Relaxed structures: Fm-3m MgO(100) on Pm-3m Sr3BiN(110)

9 cells of MgO(100) on 2 of Sr3BiN(110), with [02-1] along [1-11]; the film is strained by +1.6% and −4.2% in the plane and +0.8% along its normal. The learned potential PET-MAD placed the film on the substrate, for up to three pairs of terminations. DFT then relaxed up to 6 Å on each side of the interface, with the rest of the substrate held and the rest of the film rigid, and the same atoms of each slab alone.

The strained slab of Fm-3m MgO(100) alone (81 Mg and 81 O atoms), relaxed in r2SCAN+rVV10:
162
Lattice="5.2091 7.3668 0 -5.2091 7.3668 0 0 0 30.24" pbc="T T F"
O -0.441 3.33 6.644
O 1.874 4.967 6.644
O -2.177 5.786 6.644
O 4.189 6.604 6.644
O 0.138 7.423 6.644
O -3.914 8.241 6.644
O 2.453 9.06 6.644
O -1.599 9.878 6.644
O 0.717 11.515 6.644
Mg -0.73 1.284 6.683
Mg 1.585 2.921 6.683
Mg -2.467 3.739 6.683
Mg -0.152 5.376 6.683
Mg -4.203 6.195 6.683
Mg 2.164 7.013 6.683
Mg -1.888 7.832 6.683
Mg 0.427 9.469 6.683
Mg -1.309 11.925 6.683
O -0.73 1.284 8.784
O 1.585 2.921 8.784
Mg -0.441 3.33 8.778
O -2.467 3.739 8.784
Mg 1.874 4.967 8.778
O -0.151 5.376 8.784
Mg -2.177 5.786 8.778
O -4.203 6.195 8.784
Mg 4.189 6.604 8.778
O 2.164 7.013 8.784
Mg 0.138 7.423 8.778
O -1.888 7.832 8.784
Mg -3.914 8.241 8.778
Mg 2.453 9.06 8.778
O 0.427 9.469 8.784
Mg -1.599 9.878 8.778
Mg 0.717 11.515 8.778
O -1.309 11.925 8.784
Mg -0.73 1.284 10.897
Mg 1.585 2.921 10.897
O -0.441 3.33 10.896
Mg -2.466 3.74 10.897
O 1.875 4.967 10.896
Mg -0.151 5.377 10.897
O -2.177 5.786 10.896
Mg -4.203 6.195 10.897
O 4.19 6.604 10.896
Mg 2.164 7.014 10.897
O 0.138 7.423 10.896
Mg -1.888 7.832 10.897
O -3.913 8.241 10.896
O 2.453 9.06 10.896
Mg 0.428 9.469 10.897
O -1.598 9.879 10.896
O 0.717 11.516 10.896
Mg -1.309 11.925 10.897
O -0.73 1.284 13.011
O 1.585 2.921 13.011
Mg -0.44 3.33 13.011
O -2.466 3.74 13.011
Mg 1.875 4.968 13.011
O -0.151 5.377 13.011
Mg -2.177 5.786 13.011
O -4.202 6.195 13.011
Mg 4.19 6.605 13.011
O 2.164 7.014 13.011
Mg 0.138 7.423 13.011
O -1.887 7.832 13.011
Mg -3.913 8.242 13.011
Mg 2.454 9.06 13.011
O 0.428 9.47 13.011
Mg -1.598 9.879 13.011
Mg 0.717 11.516 13.011
O -1.309 11.925 13.011
Mg -0.73 1.284 15.12
Mg 1.585 2.921 15.12
O -0.44 3.33 15.12
Mg -2.466 3.74 15.12
O 1.875 4.968 15.12
Mg -0.151 5.377 15.12
O -2.177 5.786 15.12
Mg -4.202 6.195 15.12
O 4.19 6.605 15.12
Mg 2.164 7.014 15.12
O 0.138 7.423 15.12
Mg -1.887 7.832 15.12
O -3.913 8.242 15.12
O 2.454 9.06 15.12
Mg 0.428 9.47 15.12
O -1.598 9.879 15.12
O 0.717 11.516 15.12
Mg -1.309 11.925 15.12
O -0.73 1.284 17.23
O 1.585 2.921 17.23
Mg -0.44 3.33 17.23
O -2.466 3.74 17.23
Mg 1.875 4.968 17.23
O -0.151 5.377 17.23
Mg -2.177 5.786 17.23
O -4.202 6.195 17.23
Mg 4.19 6.605 17.23
O 2.164 7.014 17.23
Mg 0.138 7.423 17.23
O -1.887 7.832 17.23
Mg -3.913 8.242 17.23
Mg 2.454 9.06 17.23
O 0.428 9.47 17.23
Mg -1.598 9.879 17.23
Mg 0.717 11.516 17.23
O -1.309 11.925 17.23
Mg -0.732 1.283 19.342
Mg 1.584 2.92 19.342
O -0.442 3.329 19.324
Mg -2.468 3.738 19.342
O 1.873 4.966 19.324
Mg -0.153 5.375 19.342
O -2.179 5.785 19.324
Mg -4.204 6.194 19.342
O 4.188 6.603 19.324
Mg 2.162 7.012 19.342
O 0.137 7.422 19.324
Mg -1.889 7.831 19.342
O -3.915 8.24 19.324
O 2.452 9.059 19.324
Mg 0.426 9.468 19.342
O -1.6 9.877 19.324
O 0.715 11.515 19.324
Mg -1.31 11.924 19.342
O -0.733 1.282 21.428
O 1.582 2.919 21.428
Mg -0.443 3.328 21.447
O -2.469 3.737 21.428
Mg 1.872 4.965 21.447
O -0.154 5.374 21.428
Mg -2.179 5.784 21.447
O -4.206 6.193 21.428
Mg 4.187 6.602 21.447
O 2.161 7.012 21.428
Mg 0.136 7.421 21.447
O -1.891 7.83 21.428
Mg -3.916 8.239 21.447
Mg 2.451 9.058 21.447
O 0.425 9.467 21.428
Mg -1.601 9.876 21.447
Mg 0.714 11.513 21.447
O -1.312 11.923 21.428
Mg -0.733 1.28 23.547
Mg 1.582 2.917 23.547
Mg -2.469 3.736 23.547
Mg -0.154 5.373 23.547
Mg -4.206 6.192 23.547
Mg 2.161 7.01 23.547
Mg -1.891 7.829 23.547
Mg 0.425 9.466 23.547
Mg -1.312 11.921 23.547
O -0.443 3.327 23.561
O 1.872 4.964 23.561
O -2.18 5.783 23.561
O 4.187 6.601 23.561
O 0.135 7.42 23.561
O -3.916 8.238 23.561
O 2.451 9.057 23.561
O -1.601 9.875 23.561
O 0.714 11.512 23.561
